Relaxed structures: P63/mmc Mg(10-11) on P-62m Pt2Ge(11-21)

3 cells of Mg(10-11) on 1 of Pt2Ge(11-21), with [01-1-1] along [1-213]; the film is strained by +3.6% and −1.5% in the plane and −1.0% along its normal. The learned potential PET-MAD placed the film on the substrate, for up to three pairs of terminations. DFT then relaxed up to 6 Å on each side of the interface, with the rest of the substrate held and the rest of the film rigid, and the same atoms of each slab alone.

The interface (Ge15Mg30Pt30), relaxed in r2SCAN+rVV10:
75
Lattice="7.5916 0 0 1.3085 7.478 0 0 0 35.84" pbc="T T F"
Ge 1.921 6.757 6.594
Pt 3.5 4.883 6.877
Pt 0.481 1.737 7.148
Pt 7.113 7.304 7.145
Ge 2.77 2.581 7.211
Pt 5.335 2.682 7.153
Ge 5.897 5.19 7.208
Pt 2.943 0.032 7.552
Pt 8.377 4.59 7.562
Ge 6.328 1.514 9.029
Pt 1.703 7.021 9.161
Pt 3.732 2.045 9.451
Pt 6.246 4.157 9.453
Pt 3.501 4.861 9.606
Pt 0.966 2.278 9.958
Pt 6.491 6.925 9.951
Ge 0.864 4.939 10.109
Ge 3.903 7.474 10.1
Ge 4.639 3.516 11.392
Pt 6.291 1.548 11.56
Pt 2.122 3.961 11.934
Pt 4.633 6.071 11.934
Pt 1.842 6.843 11.993
Pt 3.5 1.444 12.328
Pt 6.874 4.279 12.328
Ge 0.967 1.873 12.44
Ge 6.883 6.889 12.458
Ge 2.97 5.681 13.921
Pt 4.682 3.763 14.062
Pt 7.972 5.973 14.432
Pt 1.466 0.671 14.503
Pt 6.252 1.341 14.511
Pt 5.221 6.75 14.525
Pt 1.946 3.572 14.733
Ge 7.029 3.715 14.812
Ge 3.779 1.711 15.109
Ge 7.556 0.841 16.581
Ge 5.442 6.295 16.875
Ge 2 4.366 17.042
Pt 2.172 1.888 17.127
Pt 5.072 1.174 17.277
Pt 7.863 6.136 17.25
Pt 7.159 3.288 17.388
Pt 4.544 4.048 17.49
Pt 3.07 6.587 17.482
Mg 3.253 0.543 19.166
Mg 6.554 5.18 19.278
Mg 1.148 2.815 19.429
Mg 8.87 7.332 19.447
Mg 5.543 2.456 19.513
Mg 3.47 5.013 19.684
Mg 5.189 0.003 21.615
Mg 3.153 2.528 21.698
Mg 1.026 5.021 21.688
Mg 3.373 7.072 22.03
Mg 7.538 2.001 22.052
Mg 5.502 4.543 22.101
Mg 5.14 2.112 24.075
Mg 3.045 4.605 24.075
Mg 8.543 7.098 24.075
Mg 2.039 1.636 24.509
Mg 7.537 4.128 24.509
Mg 5.442 6.621 24.509
Mg 7.163 1.687 26.448
Mg 5.069 4.179 26.448
Mg 2.974 6.672 26.448
Mg 4.063 1.208 26.922
Mg 1.969 3.7 26.922
Mg 7.466 6.193 26.922
Mg 1.584 1.25 28.887
Mg 7.082 3.743 28.887
Mg 4.987 6.235 28.887
Mg 6.099 0.792 29.278
Mg 4.005 3.284 29.278
Mg 1.91 5.777 29.278

The strained slab of P63/mmc Mg(10-11) alone (Mg30), relaxed in r2SCAN+rVV10:
30
Lattice="7.5916 0 0 1.3085 7.478 0 0 0 23.04" pbc="T T F"
Mg 3.121 0.445 6.377
Mg 1.027 2.938 6.377
Mg 6.524 5.431 6.377
Mg 5.538 2.476 6.814
Mg 3.443 4.969 6.814
Mg 1.349 7.462 6.814
Mg 5.158 0.031 8.811
Mg 3.063 2.524 8.811
Mg 0.969 5.016 8.811
Mg 7.559 2.048 9.306
Mg 5.464 4.541 9.306
Mg 3.37 7.034 9.306
Mg 5.103 2.111 11.304
Mg 3.009 4.603 11.304
Mg 8.506 7.096 11.304
Mg 2.003 1.634 11.738
Mg 7.5 4.126 11.738
Mg 5.405 6.619 11.738
Mg 7.126 1.685 13.677
Mg 5.032 4.177 13.677
Mg 2.938 6.67 13.677
Mg 4.026 1.206 14.151
Mg 1.932 3.698 14.151
Mg 7.429 6.191 14.151
Mg 1.548 1.248 16.116
Mg 7.045 3.741 16.116
Mg 4.95 6.233 16.116
Mg 6.062 0.79 16.507
Mg 3.968 3.282 16.507
Mg 1.873 5.775 16.507
